Relaxed point defects in KSmP2S6 (P21)

Each is one defect in a periodic cell, named by the atoms that it adds and removes. Nearby atoms may have rearranged, and its site needn't be the most stable one. Unless it was free, the lattice is the bulk crystal's, which may come from another functional.

One interstitial K atom (K7P12S36Sm6, charge +1), loosely relaxed in r2SCAN:
61
Lattice="6.5476 7.4413 -0.0121 6.07 0 10.0192 7.0251 -7.4413 -10.0434" pbc="T T T"
S 7.611 -5.467 -7.522
S 12.724 -1.643 -7.405
K 8.884 -2.849 -7.198
P 11.485 -0.085 -7.207
S 11.115 0.52 -5.38
K 12.246 -3.819 -5.025
K 14.533 -0.098 -4.977
K 5.454 -3.779 -4.918
K 7.952 0.167 -4.827
S 9.298 -2.809 -4.411
P 8.658 3.634 -2.907
P 8.77 -3.71 -2.755
S 13.975 2.246 -2.766
S 7.262 2.229 -2.586
S 6.107 -1.53 -2.483
S 12.563 -1.522 -2.545
P 14.287 -2.175 -1.78
S 10.296 3.109 -1.776
S 2.809 -0.729 -1.736
S 15.737 -0.738 -1.707
P 7.846 5.336 -1.743
S 10.334 -4.304 -1.596
P 7.808 -2.092 -1.604
S 9.249 -0.643 -1.575
S 12.271 -6.705 -0.195
S 5.771 0.649 -0.123
S 12.235 0.74 -0.117
Sm 1.952 1.578 -0.141
S 13.897 -3.123 0.003
Sm 4.701 -2.087 0.048
Sm 8.461 1.713 0.004
Sm 14.958 1.727 -0.041
Sm 11.208 -2.024 0.066
S 7.506 4.54 0.11
S 7.47 -2.949 0.22
S 16.01 -0.451 1.485
S 3.947 2.953 1.459
P 11.926 -5.895 1.648
S 10.498 -4.443 1.702
S 2.865 -0.606 1.7
P 5.4 1.525 1.679
P 11.913 1.594 1.717
S 10.451 3.024 1.685
S 9.373 -0.528 1.8
S 7.058 2.236 2.526
S 13.632 2.204 2.526
S 5.784 -1.557 2.728
S 12.268 -1.553 2.753
P 4.444 -0.078 2.903
P 10.985 -0.014 2.952
S 4.083 0.607 4.709
S 10.715 0.628 4.786
K 7.609 -0.069 4.957
K 11.593 3.752 5.029
S 14.985 4.201 5.247
S 8.467 4.296 5.217
P 8.184 3.628 7.044
S 6.903 2.097 7.255
S 12.218 5.992 7.44
S 9.815 3.156 8.198
Sm 10.834 5.409 9.9

One interstitial Sm atom (K6P12S36Sm7, charge +3), loosely relaxed in r2SCAN:
61
Lattice="6.5476 7.4413 -0.0121 6.07 0 10.0192 7.0251 -7.4413 -10.0434" pbc="T T T"
S 7.52 -5.416 -7.465
Sm 8.667 -2.884 -7.356
S 12.797 -1.615 -7.381
P 11.52 -0.112 -7.112
S 11.176 0.514 -5.301
K 12.222 -3.806 -4.959
K 14.595 -0.138 -4.976
K 5.292 -3.71 -4.858
K 8.007 0.328 -4.825
S 9.094 -2.882 -4.686
P 8.652 -3.737 -2.886
P 8.59 3.625 -2.902
S 13.868 2.23 -2.846
S 6.05 -1.459 -2.505
S 12.595 -1.517 -2.544
S 7.176 2.247 -2.54
S 10.297 -4.3 -1.834
P 14.312 -2.174 -1.781
S 2.814 -0.739 -1.751
S 10.243 3.099 -1.789
P 7.77 -2.057 -1.714
S 15.761 -0.75 -1.659
S 9.237 -0.64 -1.702
P 7.832 5.344 -1.736
S 12.217 -6.682 -0.178
S 12.247 0.672 -0.168
Sm 1.992 1.52 -0.164
S 5.603 0.779 -0.102
Sm 14.931 1.708 -0.142
S 13.841 -3.189 0.001
Sm 4.661 -2.078 0.047
Sm 11.117 -2.053 -0.035
Sm 8.397 1.719 -0.016
S 7.495 -2.95 0.104
S 7.527 4.556 0.133
P 11.822 -5.879 1.646
S 15.959 -0.555 1.635
P 11.936 1.564 1.649
S 10.456 2.97 1.65
S 3.817 3.052 1.577
S 10.393 -4.449 1.651
S 2.821 -0.6 1.758
S 9.391 -0.575 1.782
P 5.339 1.559 1.751
S 13.659 2.192 2.424
S 7.009 2.275 2.54
S 12.274 -1.655 2.668
S 5.784 -1.517 2.684
P 4.41 -0.079 2.949
P 11.006 -0.028 2.908
S 10.785 0.546 4.754
S 4.103 0.581 4.769
K 7.621 -0.062 4.963
K 11.578 3.756 4.991
S 14.868 4.164 5.238
S 8.471 4.259 5.244
P 8.199 3.602 7.07
S 6.901 2.09 7.295
S 12.2 6.017 7.473
S 9.819 3.15 8.245
Sm 10.891 5.392 9.913

One interstitial Sm atom (K6P12S36Sm7, charge +2, atomic moments summing to 0.5 μB), loosely relaxed in r2SCAN:
61
Lattice="6.5476 7.4413 -0.0121 6.07 0 10.0192 7.0251 -7.4413 -10.0434" pbc="T T T"
S 7.575 -5.433 -7.451
Sm 8.582 -2.855 -7.369
S 12.804 -1.619 -7.38
P 11.524 -0.112 -7.112
S 11.194 0.505 -5.288
K 12.209 -3.788 -4.988
K 14.59 -0.143 -4.983
K 5.307 -3.758 -4.866
K 8.022 0.304 -4.83
S 9.173 -2.825 -4.668
P 8.671 -3.728 -2.91
P 8.597 3.633 -2.898
S 13.888 2.227 -2.849
S 12.589 -1.512 -2.558
S 7.193 2.242 -2.555
S 6.055 -1.468 -2.516
S 10.293 -4.296 -1.812
P 14.309 -2.163 -1.793
S 10.249 3.108 -1.786
P 7.772 -2.075 -1.715
S 2.787 -0.731 -1.734
S 15.774 -0.745 -1.681
S 9.23 -0.647 -1.672
P 7.816 5.342 -1.729
S 12.232 -6.716 -0.168
S 12.248 0.667 -0.159
S 5.63 0.765 -0.111
Sm 1.95 1.556 -0.138
Sm 14.957 1.68 -0.138
S 13.831 -3.152 0.024
Sm 4.68 -2.069 0.035
Sm 11.129 -2.072 -0.011
Sm 8.406 1.715 -0.011
S 7.48 -2.971 0.1
S 7.511 4.54 0.131
S 10.414 -4.471 1.639
S 15.949 -0.575 1.647
S 3.827 3.037 1.569
S 10.465 2.989 1.638
P 11.862 -5.898 1.661
S 2.834 -0.605 1.738
P 5.332 1.568 1.732
P 11.936 1.567 1.651
S 9.368 -0.528 1.773
S 13.659 2.194 2.431
S 7.009 2.268 2.534
S 12.17 -1.702 2.689
S 5.796 -1.518 2.678
P 4.421 -0.079 2.93
P 10.983 -0.005 2.915
S 4.109 0.573 4.754
S 10.766 0.6 4.758
K 7.618 -0.045 4.972
K 11.587 3.77 4.993
S 8.477 4.237 5.225
S 14.882 4.187 5.245
P 8.189 3.614 7.063
S 6.881 2.108 7.295
S 12.182 6 7.475
S 9.805 3.147 8.243
Sm 10.851 5.387 9.943

One interstitial P atom (K6P13S36Sm6, charge +1), loosely relaxed in r2SCAN:
61
Lattice="6.5476 7.4413 -0.0121 6.07 0 10.0192 7.0251 -7.4413 -10.0434" pbc="T T T"
P 9.512 -2.3 -8.404
S 7.463 -5.325 -7.499
S 12.335 -1.688 -7.34
P 11.314 0.009 -7.033
S 11.202 0.656 -5.196
K 14.581 -0.09 -5.078
K 12.037 -3.88 -4.96
K 5.523 -3.659 -5.041
K 7.979 0.057 -4.925
S 8.953 -3.136 -4.822
P 8.665 -3.764 -2.983
P 8.662 3.634 -2.94
S 13.876 2.186 -2.767
S 7.273 2.208 -2.664
S 6.061 -1.497 -2.58
S 12.669 -1.483 -2.472
S 10.275 -4.259 -1.793
P 7.788 -2.104 -1.792
S 9.267 -0.682 -1.752
S 10.295 3.09 -1.82
P 14.426 -2.044 -1.726
S 2.741 -0.711 -1.681
P 7.828 5.297 -1.722
S 15.902 -0.672 -1.614
S 12.176 -6.838 -0.089
S 5.764 0.575 -0.136
S 12.201 0.761 -0.129
Sm 8.454 1.643 -0.075
Sm 14.901 1.806 -0.121
Sm 4.811 5.177 -0.094
Sm 4.685 -2.129 0.001
Sm 11.132 -2.001 0.039
Sm 1.903 1.53 0.04
S 7.484 -2.919 0.065
S 7.535 4.461 0.134
S 14.037 -2.843 0.233
S 10.404 -4.434 1.608
S 3.956 2.814 1.627
S 10.327 3.015 1.628
P 11.82 -5.909 1.684
S 9.363 -0.56 1.73
P 5.43 1.395 1.702
P 11.837 1.646 1.688
S 2.868 -0.682 1.762
S 15.433 -0.16 2.077
S 7.095 2.125 2.51
S 13.508 2.406 2.465
S 5.826 -1.711 2.678
S 12.305 -1.519 2.662
P 4.513 -0.221 2.919
P 10.978 -0.027 2.895
S 10.684 0.587 4.735
S 4.199 0.41 4.756
K 11.55 3.73 5.033
K 7.563 -0.002 5.094
S 14.99 4.272 5.241
S 8.377 4.169 5.32
P 8.141 3.618 7.19
S 12.19 5.931 7.472
S 6.719 2.248 7.562
S 9.771 3.017 8.279

One interstitial P atom (K6P13S36Sm6, charge +3), loosely relaxed in r2SCAN:
61
Lattice="6.5476 7.4413 -0.0121 6.07 0 10.0192 7.0251 -7.4413 -10.0434" pbc="T T T"
S 7.451 -5.318 -7.512
S 12.678 -1.7 -7.345
P 11.516 -0.143 -7.025
S 11.147 0.475 -5.233
K 14.681 -0.059 -5.077
K 5.438 -3.738 -4.957
K 12.024 -3.842 -4.946
S 8.899 -3.069 -4.834
K 8.023 0.146 -4.789
P 8.621 -3.72 -3
P 8.637 3.638 -2.897
S 13.833 2.23 -2.79
S 7.223 2.239 -2.597
S 6.037 -1.467 -2.515
S 12.644 -1.462 -2.513
S 10.268 -4.264 -1.876
P 7.772 -2.077 -1.76
P 14.4 -2.033 -1.796
S 2.759 -0.712 -1.691
S 15.873 -0.671 -1.713
S 9.247 -0.646 -1.715
S 10.258 3.105 -1.748
P 7.82 5.321 -1.708
S 12.247 0.643 -0.156
Sm 14.905 1.798 -0.216
S 12.172 -6.827 -0.128
Sm 11.059 -2.11 -0.079
S 5.617 0.738 -0.12
Sm 4.803 5.252 -0.093
Sm 4.693 -2.061 0.047
Sm 1.984 1.503 0.01
Sm 8.372 1.696 -0.043
S 13.996 -3.016 0.123
S 7.531 -2.907 0.098
S 7.515 4.509 0.154
S 10.368 -4.506 1.615
S 15.767 -0.504 1.558
P 11.957 1.601 1.625
S 10.45 2.961 1.648
P 11.824 -5.929 1.655
P 5.334 1.557 1.731
S 3.834 2.972 1.68
S 2.858 -0.655 1.818
S 9.482 -0.695 1.863
P 14.541 -2.143 2.084
S 13.665 2.218 2.424
S 7.049 2.22 2.508
S 12.45 -1.696 2.618
S 5.872 -1.561 2.654
P 4.505 -0.124 2.946
P 11.069 0.026 2.889
S 4.232 0.464 4.801
S 10.877 0.485 4.759
K 11.583 3.803 4.994
K 7.6 0.021 5.086
S 8.377 4.156 5.304
S 14.958 4.235 5.268
P 8.148 3.605 7.168
S 12.171 5.953 7.504
S 6.728 2.245 7.571
S 9.788 3.07 8.267

One interstitial P atom (K6P13S36Sm6, charge -1), loosely relaxed in r2SCAN:
61
Lattice="6.5476 7.4413 -0.0121 6.07 0 10.0192 7.0251 -7.4413 -10.0434" pbc="T T T"
S 10.853 -4.373 -8.162
S 7.547 -5.104 -7.571
S 12.804 -1.474 -7.347
P 11.526 0.056 -7.138
K 8.195 0.172 -5.443
S 11.284 0.725 -5.302
K 12.457 -3.778 -5.098
S 9.382 -3.736 -5.047
K 14.624 0.223 -4.97
K 5.483 -3.49 -4.917
P 8.944 -3.724 -3.13
P 8.477 -1.577 -2.857
P 8.501 3.492 -2.859
S 7.208 1.941 -2.768
S 7.362 -4.92 -2.694
S 12.816 -1.527 -2.595
S 5.356 -1.468 -2.217
S 9.997 -0.523 -1.921
P 14.531 -2.077 -1.758
S 10.385 -4.283 -1.746
S 15.894 -0.57 -1.696
S 10.069 3.007 -1.655
P 7.537 5.12 -1.648
S 2.403 -0.865 -1.516
P 7.13 -1.389 -1.207
S 12.336 0.726 -0.181
Sm 8.224 1.282 -0.17
S 12.325 -6.714 -0.146
Sm 11.448 -2.094 -0.098
Sm 14.933 1.935 -0.106
S 5.157 0.716 -0.03
Sm 2.038 1.645 0.027
S 14.237 -2.914 0.091
Sm 17.671 -2.032 0.089
S 7.136 -2.943 0.193
Sm 4.285 -2.192 0.227
S 7.229 4.21 0.155
P 11.938 -5.79 1.629
S 10.464 -4.362 1.577
S 9.454 -0.815 1.612
P 11.829 1.516 1.629
S 10.208 2.753 1.617
S 15.941 -0.393 1.748
P 5.164 1.526 1.83
S 2.617 -0.585 2.032
S 7.012 1.94 2.481
S 13.451 2.329 2.469
S 12.457 -1.612 2.596
S 5.615 -1.625 2.746
P 11.029 -0.216 2.792
P 4.328 -0.122 3.08
S 10.678 0.356 4.643
S 4.212 0.51 4.934
K 11.617 3.529 4.954
K 7.503 -0.146 5.13
S 14.903 4.178 5.337
S 8.642 4.347 5.295
P 8.356 3.685 7.13
S 6.999 2.217 7.367
S 11.948 5.8 7.513
S 9.923 3.128 8.325

One interstitial P atom (K6P13S36Sm6, charge -3), loosely relaxed in r2SCAN:
61
Lattice="6.5476 7.4413 -0.0121 6.07 0 10.0192 7.0251 -7.4413 -10.0434" pbc="T T T"
P 12.851 0.897 -8.543
S 7.402 -5.1 -7.632
P 11.461 -0.173 -7.027
S 12.505 -1.876 -6.945
K 5.496 -3.69 -5.314
S 11.245 0.726 -5.275
K 14.64 0.004 -5.122
K 8.144 0.055 -5.128
S 8.789 -3.084 -4.869
K 11.928 -3.85 -4.698
P 8.497 -3.736 -3.023
P 8.713 3.61 -2.976
S 7.417 2.084 -2.798
S 13.776 2.192 -2.796
S 12.61 -1.492 -2.55
S 5.968 -1.366 -2.602
S 10.161 -4.17 -1.926
P 7.641 -2.087 -1.798
S 10.343 3.131 -1.817
P 7.788 5.206 -1.753
P 14.292 -2.132 -1.702
S 2.733 -0.816 -1.67
S 9.209 -0.764 -1.68
S 15.748 -0.715 -1.638
S 11.286 -6.378 -0.248
S 5.765 0.707 -0.064
S 12.211 0.789 -0.107
Sm 8.562 1.602 -0.098
S 7.261 -2.942 0.002
Sm 17.831 -1.885 0.021
S 7.438 4.164 -0.011
S 13.929 -3.008 0.107
Sm 4.626 -2.004 0.068
Sm 2.009 1.679 0.08
Sm 15.168 1.845 0.099
Sm 11.101 -2.159 0.15
P 7.059 6.896 0.756
S 10.388 3.077 1.637
S 10.082 -4.014 1.701
P 11.88 1.664 1.683
S 3.982 2.979 1.705
S 9.351 -0.486 1.806
P 5.473 1.597 1.769
S 15.852 -0.582 1.886
S 2.918 -0.499 1.973
S 7.2 2.274 2.496
S 13.544 2.339 2.539
S 5.977 -1.592 2.724
S 12.361 -1.413 2.689
P 10.997 0.035 2.901
P 4.687 -0.078 3.003
S 10.724 0.666 4.753
S 4.4 0.516 4.872
K 11.605 3.741 5.003
K 7.659 -0.005 5.083
S 15.05 4.28 5.211
S 8.425 4.249 5.318
P 8.19 3.637 7.182
S 6.897 2.109 7.443
S 12.189 5.877 7.417
S 9.866 3.176 8.263

One interstitial P atom (K6P13S36Sm6, charge +2, atomic moments summing to 0.5 μB), loosely relaxed in r2SCAN:
61
Lattice="6.5476 7.4413 -0.0121 6.07 0 10.0192 7.0251 -7.4413 -10.0434" pbc="T T T"
P 9.428 -2.286 -8.309
S 7.46 -5.33 -7.505
S 12.359 -1.737 -7.347
P 11.368 -0.031 -7.041
S 11.17 0.601 -5.217
K 14.608 -0.078 -5.071
K 5.499 -3.655 -5.032
K 12.044 -3.902 -4.918
K 7.924 0.083 -4.916
S 8.961 -3.094 -4.834
P 8.664 -3.737 -3.001
P 8.669 3.626 -2.947
S 13.865 2.216 -2.79
S 6.054 -1.487 -2.574
S 7.263 2.222 -2.644
S 12.666 -1.478 -2.444
S 10.263 -4.25 -1.805
P 7.788 -2.081 -1.802
S 9.268 -0.663 -1.762
S 10.3 3.095 -1.818
P 14.423 -2.036 -1.722
S 2.771 -0.708 -1.709
P 7.861 5.304 -1.738
S 15.907 -0.685 -1.586
Sm 14.848 1.835 -0.165
S 12.184 -6.855 -0.099
S 5.762 0.598 -0.13
S 12.177 0.744 -0.131
Sm 8.464 1.652 -0.07
Sm 4.884 5.163 -0.131
Sm 4.701 -2.121 0.005
Sm 1.943 1.483 0.04
S 7.511 -2.888 0.066
Sm 11.066 -2.002 0.051
S 7.567 4.489 0.131
S 14.037 -2.883 0.244
S 10.384 -4.476 1.609
S 3.931 2.812 1.636
S 10.346 3.024 1.64
P 11.822 -5.917 1.665
P 5.426 1.408 1.709
P 11.835 1.635 1.688
S 2.879 -0.705 1.775
S 9.333 -0.537 1.753
S 15.454 -0.2 1.967
S 7.08 2.172 2.505
S 13.526 2.362 2.46
S 5.846 -1.691 2.675
S 12.255 -1.542 2.66
P 4.523 -0.216 2.928
P 10.96 -0.02 2.907
S 10.684 0.593 4.747
S 4.207 0.41 4.765
K 11.55 3.733 5.012
K 7.568 0.005 5.057
S 14.978 4.257 5.231
S 8.371 4.2 5.353
P 8.151 3.608 7.209
S 12.205 5.93 7.477
S 6.734 2.237 7.577
S 9.783 3.023 8.298

One interstitial P atom (K6P13S36Sm6, charge -2, atomic moments summing to 0.5 μB), loosely relaxed in r2SCAN:
61
Lattice="6.5476 7.4413 -0.0121 6.07 0 10.0192 7.0251 -7.4413 -10.0434" pbc="T T T"
S 10.846 -4.359 -8.152
S 7.566 -5.125 -7.556
S 12.805 -1.511 -7.331
P 11.541 0.034 -7.142
K 8.21 0.161 -5.489
S 11.3 0.715 -5.305
K 12.413 -3.782 -5.059
S 9.328 -3.715 -5.079
K 5.505 -3.514 -4.937
K 14.614 0.232 -4.937
P 8.945 -3.689 -3.141
P 8.487 -1.549 -2.875
P 8.513 3.488 -2.866
S 7.227 1.928 -2.798
S 7.353 -4.877 -2.686
S 12.794 -1.535 -2.588
S 5.349 -1.485 -2.27
S 9.982 -0.516 -1.861
S 10.409 -4.306 -1.795
P 14.504 -2.089 -1.741
S 15.879 -0.591 -1.687
S 10.075 3.002 -1.659
P 7.53 5.101 -1.65
S 2.405 -0.9 -1.465
P 7.104 -1.33 -1.239
S 12.356 0.696 -0.16
Sm 8.222 1.284 -0.18
S 12.391 -6.781 -0.135
Sm 11.383 -2.135 -0.071
Sm 14.937 1.961 -0.106
S 5.127 0.734 -0.027
Sm 2.054 1.64 0.042
S 14.188 -2.94 0.096
Sm 17.683 -2.007 0.069
S 7.167 4.148 0.12
S 7.228 -2.831 0.195
Sm 4.376 -2.193 0.222
S 10.45 -4.396 1.523
P 11.967 -5.823 1.62
P 11.832 1.525 1.624
S 10.21 2.78 1.589
S 9.426 -0.796 1.671
S 15.943 -0.41 1.759
P 5.148 1.54 1.836
S 2.637 -0.613 2.036
S 6.999 1.953 2.482
S 13.448 2.364 2.459
S 12.426 -1.618 2.617
S 5.647 -1.601 2.775
P 11.023 -0.193 2.811
P 4.33 -0.117 3.084
S 10.689 0.398 4.664
S 4.199 0.527 4.937
K 11.61 3.539 4.945
K 7.516 -0.14 5.127
S 14.921 4.191 5.336
S 8.618 4.345 5.298
P 8.341 3.684 7.139
S 7.011 2.191 7.369
S 11.964 5.794 7.472
S 9.922 3.148 8.323

One interstitial P atom (K6P13S36Sm6, charge -4, atomic moments summing to 0.6 μB), loosely relaxed in r2SCAN:
61
Lattice="6.5476 7.4413 -0.0121 6.07 0 10.0192 7.0251 -7.4413 -10.0434" pbc="T T T"
P 12.928 0.774 -8.675
S 7.469 -5.251 -7.723
P 11.52 -0.195 -7.105
S 12.526 -1.917 -6.988
K 5.476 -3.671 -5.354
S 11.324 0.736 -5.36
K 14.626 -0.026 -5.101
K 8.191 0.109 -5.12
S 8.812 -3.061 -4.878
K 11.939 -3.894 -4.734
P 8.521 -3.711 -3.028
S 7.452 2.12 -2.791
S 13.779 2.231 -2.809
P 8.609 3.786 -2.83
S 6.028 -1.327 -2.615
S 12.57 -1.511 -2.547
S 10.184 -4.168 -1.94
P 7.687 -2.057 -1.8
P 14.262 -2.134 -1.697
S 9.247 -0.731 -1.667
S 15.699 -0.706 -1.664
S 2.935 -0.605 -1.738
S 10.266 3.257 -1.693
P 7.626 5.383 -1.511
S 11.313 -6.441 -0.323
S 12.253 0.822 -0.108
Sm 8.513 1.656 -0.062
S 7.291 -2.92 -0.008
Sm 4.622 -1.954 0.004
Sm 17.763 -1.962 -0.023
S 5.761 0.7 -0.01
Sm 2.157 1.54 -0.014
S 7.043 3.901 -0.017
S 13.938 -3.025 0.103
Sm 11.137 -2.133 0.143
Sm 15.199 1.856 0.091
P 7.132 6.731 0.568
S 10.149 -4.025 1.674
P 11.896 1.698 1.679
S 3.943 2.921 1.742
S 10.397 3.096 1.662
S 9.386 -0.478 1.799
P 5.454 1.554 1.836
S 15.864 -0.569 1.866
S 2.938 -0.592 1.972
S 13.567 2.369 2.535
S 12.399 -1.384 2.684
S 7.147 2.182 2.662
S 5.987 -1.6 2.764
P 11.022 0.058 2.895
P 4.658 -0.129 3.036
S 10.735 0.676 4.746
S 4.325 0.476 4.893
K 11.608 3.753 5.042
K 7.639 -0.008 5.198
S 8.382 4.245 5.309
S 15.039 4.389 5.332
P 8.153 3.641 7.178
S 12.1 5.907 7.377
S 6.856 2.124 7.457
S 9.859 3.2 8.216

One interstitial S atom (K6P12S37Sm6, charge +2), loosely relaxed in r2SCAN:
61
Lattice="6.5476 7.4413 -0.0121 6.07 0 10.0192 7.0251 -7.4413 -10.0434" pbc="T T T"
S 7.45 -5.342 -7.522
S 12.188 -1.734 -7.354
P 11.278 0.023 -7.042
S 11.155 0.666 -5.214
K 14.605 -0.078 -5.095
K 5.505 -3.638 -5.028
K 12.022 -3.926 -4.914
K 7.935 0.069 -4.88
S 8.953 -3.098 -4.843
P 8.666 -3.736 -3.009
P 8.664 3.617 -2.927
S 13.874 2.213 -2.796
S 6.058 -1.486 -2.563
S 7.255 2.218 -2.629
S 12.687 -1.478 -2.446
S 10.281 -4.237 -1.827
P 7.797 -2.082 -1.8
S 9.267 -0.65 -1.761
S 10.296 3.082 -1.801
P 14.456 -2.026 -1.745
S 2.772 -0.718 -1.699
P 7.853 5.297 -1.722
S 15.933 -0.668 -1.605
Sm 14.889 1.834 -0.177
S 12.17 -6.882 -0.099
S 5.74 0.613 -0.123
S 12.219 0.737 -0.129
Sm 8.448 1.662 -0.053
Sm 4.864 5.145 -0.149
Sm 4.715 -2.125 0.008
Sm 11.057 -1.988 0.044
Sm 1.944 1.452 0.042
S 7.526 -2.896 0.064
S 7.555 4.488 0.148
S 14.064 -2.866 0.221
S 15.569 -2.225 1.525
S 10.396 -4.454 1.579
S 10.382 3.016 1.644
P 11.809 -5.922 1.654
P 5.415 1.412 1.724
P 11.87 1.627 1.687
S 3.902 2.793 1.657
S 2.888 -0.726 1.793
S 9.358 -0.529 1.751
S 15.326 -0.154 2.061
S 7.071 2.168 2.523
S 13.57 2.364 2.459
S 12.284 -1.552 2.646
S 5.88 -1.69 2.669
P 4.535 -0.235 2.938
P 10.993 -0.028 2.903
S 10.717 0.584 4.743
S 4.22 0.371 4.783
K 11.557 3.741 5.019
K 7.59 0 5.084
S 8.355 4.134 5.329
S 14.981 4.247 5.251
P 8.143 3.607 7.203
S 12.209 5.928 7.476
S 6.69 2.288 7.647
S 9.779 3.003 8.278

One interstitial S atom (K6P12S37Sm6, charge +4), loosely relaxed in r2SCAN:
61
Lattice="6.5476 7.4413 -0.0121 6.07 0 10.0192 7.0251 -7.4413 -10.0434" pbc="T T T"
S 7.408 -5.224 -7.435
S 12.742 -1.599 -7.323
P 11.346 -0.204 -7.298
S 10.701 0.195 -5.258
K 12.262 -4.207 -5.181
K 14.682 -0.093 -5.152
K 5.293 -3.527 -4.949
S 9.001 -2.913 -4.874
K 7.589 0.245 -4.892
S 10.702 -1.716 -4.59
S 7.394 -5.143 -2.959
P 8.675 -3.639 -2.869
P 8.526 3.612 -2.89
S 6.024 -1.461 -2.531
S 7.105 2.242 -2.542
S 12.592 -1.324 -2.436
S 10.334 -4.175 -1.846
S 15.837 -0.776 -1.75
S 10.185 3.101 -1.794
P 7.743 -2.005 -1.707
S 2.674 -0.718 -1.685
S 9.193 -0.582 -1.66
P 7.732 5.318 -1.693
P 14.146 -1.712 -1.362
S 12.219 0.737 -0.156
S 12.097 -6.679 -0.072
S 5.581 0.701 -0.111
Sm 14.925 1.757 -0.067
Sm 4.611 -2.105 0.006
Sm 8.333 1.719 -0.008
Sm 4.745 5.309 0.042
S 7.476 -2.947 0.082
Sm 11.03 -1.982 0.135
Sm 1.873 1.439 0.112
S 13.912 -2.947 0.151
S 7.451 4.528 0.179
S 15.825 -0.677 1.601
S 10.371 3.027 1.631
S 10.282 -4.439 1.745
P 5.268 1.526 1.723
P 11.845 1.624 1.669
S 3.776 2.952 1.68
P 11.772 -5.82 1.756
S 2.785 -0.697 1.821
S 9.301 -0.511 1.76
S 13.586 2.259 2.423
S 6.989 2.178 2.508
S 5.824 -1.608 2.565
S 12.264 -1.51 2.696
P 4.461 -0.188 2.916
P 10.932 -0.005 2.897
S 10.585 0.656 4.717
S 4.2 0.296 4.808
K 7.558 -0.225 4.912
K 11.604 3.803 4.909
S 14.832 4.127 5.245
S 8.43 4.08 5.353
P 8.31 3.05 6.969
S 6.746 1.978 7.416
S 12.055 5.948 7.566
S 9.748 2.887 8.313

One interstitial S atom (K6P12S37Sm6, charge -2), loosely relaxed in r2SCAN:
61
Lattice="6.5476 7.4413 -0.0121 6.07 0 10.0192 7.0251 -7.4413 -10.0434" pbc="T T T"
S 7.412 -5.069 -7.647
P 11.36 -0.086 -7.105
S 12.48 -1.743 -7.011
S 11.125 0.783 -5.343
K 5.521 -3.673 -5.221
K 14.61 0.005 -5.208
K 8.072 0.07 -5.098
S 8.812 -3.045 -4.894
K 11.961 -3.867 -4.798
P 8.533 -3.69 -3.052
P 8.716 3.647 -2.905
S 13.803 2.23 -2.82
S 7.39 2.147 -2.722
S 12.553 -1.537 -2.547
S 6.002 -1.386 -2.521
S 10.184 -4.153 -1.955
P 7.723 -2.063 -1.776
S 10.346 3.131 -1.766
P 14.254 -2.175 -1.719
S 15.714 -0.76 -1.694
S 9.251 -0.701 -1.705
P 7.835 5.251 -1.653
S 2.78 -0.776 -1.571
S 17.724 0.928 -0.471
S 5.743 0.719 -0.052
S 12.215 0.717 -0.149
Sm 8.518 1.638 -0.056
Sm 15.074 1.724 -0.087
S 7.439 -2.941 0.045
Sm 17.843 -1.861 0.041
S 13.912 -3.018 0.106
Sm 11.149 -2.152 0.062
Sm 4.725 -2.05 0.091
Sm 2.033 1.677 0.127
S 7.478 4.28 0.119
S 6.845 7.206 0.782
P 11.946 -6.107 1.444
S 10.396 -4.42 1.643
S 10.442 3.029 1.645
P 11.927 1.61 1.654
S 9.404 -0.553 1.761
S 15.775 -0.602 1.819
P 5.46 1.571 1.796
S 3.988 2.972 1.781
S 3.012 -0.575 1.951
S 7.191 2.212 2.548
S 13.613 2.284 2.467
S 6.02 -1.598 2.735
S 12.364 -1.508 2.654
P 11.044 -0.026 2.878
P 4.686 -0.128 3.021
S 10.771 0.632 4.719
S 4.377 0.442 4.886
K 11.594 3.774 5.047
K 7.684 0.023 5.16
S 8.387 4.171 5.32
S 15.047 4.325 5.284
P 8.158 3.59 7.194
S 6.872 2.07 7.508
S 12.238 5.907 7.503
S 9.842 3.2 8.3

One interstitial S atom (K6P12S37Sm6, charge -4), loosely relaxed in r2SCAN:
61
Lattice="6.5476 7.4413 -0.0121 6.07 0 10.0192 7.0251 -7.4413 -10.0434" pbc="T T T"
S 7.751 -5.354 -7.188
P 11.537 -0.004 -7.129
S 12.536 -1.743 -7.013
K 5.637 -3.698 -5.314
S 11.258 0.801 -5.33
K 8.177 0.151 -5.159
S 8.883 -2.905 -4.853
K 14.608 -0.151 -4.93
K 11.953 -3.917 -4.845
P 8.576 -3.612 -3.039
P 8.746 3.601 -2.956
S 7.394 2.124 -2.788
S 13.867 2.288 -2.846
S 12.451 -1.594 -2.597
S 5.966 -1.356 -2.59
S 10.208 -4.045 -1.934
P 7.675 -2.017 -1.804
S 10.364 3.067 -1.811
P 14.103 -2.265 -1.706
S 9.194 -0.646 -1.701
P 7.84 5.196 -1.733
S 2.76 -0.823 -1.63
S 15.554 -0.844 -1.629
S 17.611 0.793 -0.82
S 12.236 0.796 -0.115
Sm 8.524 1.649 -0.054
Sm 15.277 1.761 -0.076
S 7.374 -2.9 0
Sm 4.712 -2.051 0.035
Sm 17.755 -1.753 -0.041
S 5.784 0.699 -0.044
S 7.447 4.247 0.042
S 13.723 -3.063 0.141
Sm 11.016 -2.115 0.125
Sm 1.884 1.762 0.265
S 6.888 7.11 0.709
P 12.338 -6.065 1.429
S 10.235 -4.136 1.626
S 10.414 3.079 1.639
P 11.925 1.678 1.677
S 9.348 -0.463 1.837
P 5.461 1.552 1.802
S 4.006 2.939 1.812
S 3.033 -0.639 1.907
S 15.877 -0.481 1.862
S 13.584 2.361 2.515
S 7.181 2.212 2.571
S 6.041 -1.621 2.737
S 12.361 -1.401 2.685
P 11.019 0.056 2.901
P 4.68 -0.172 2.991
S 10.73 0.688 4.753
S 4.345 0.394 4.857
K 11.565 3.759 5.015
K 7.666 -0.035 5.135
S 15.13 4.26 5.233
S 8.349 4.091 5.375
P 8.051 3.501 7.25
S 12.251 5.829 7.401
S 6.783 1.97 7.52
S 9.727 3.156 8.377
